Relaxed structures from a DFT study of the gas-phase abstraction Al(C2H5)3 + OH → Al(C2H4)(C2H5)2 + H2O

They can include metastable forms and fragments. Learned potentials proposed many of the starting structures.

The reactants' complex (1 Al, 6 C, 16 H and 1 O atoms, doublet), relaxed in ωB97X-D3(BJ):
24
pbc="F F F"
Al -0.442 -0.693 -0.411
C 1.402 0.196 0.917
H 0.915 1.141 1.181
H 1.251 -0.638 1.613
C 2.615 0.206 0.051
H 3.505 0.475 0.654
H 2.536 0.943 -0.761
H 2.809 -0.788 -0.382
C -0.227 0.493 -1.968
H -1.006 0.192 -2.697
H 0.732 0.297 -2.48
C -0.374 1.99 -1.66
H 0.425 2.35 -0.988
H -0.337 2.621 -2.564
H -1.33 2.207 -1.154
C -1.82 -0.381 0.95
H -1.842 0.688 1.231
H -2.792 -0.562 0.45
C -1.715 -1.264 2.2
H -2.556 -1.115 2.9
H -1.691 -2.333 1.934
H -0.791 -1.059 2.767
O 0.123 -2.32 -0.512
H 0.611 -2.645 -1.27
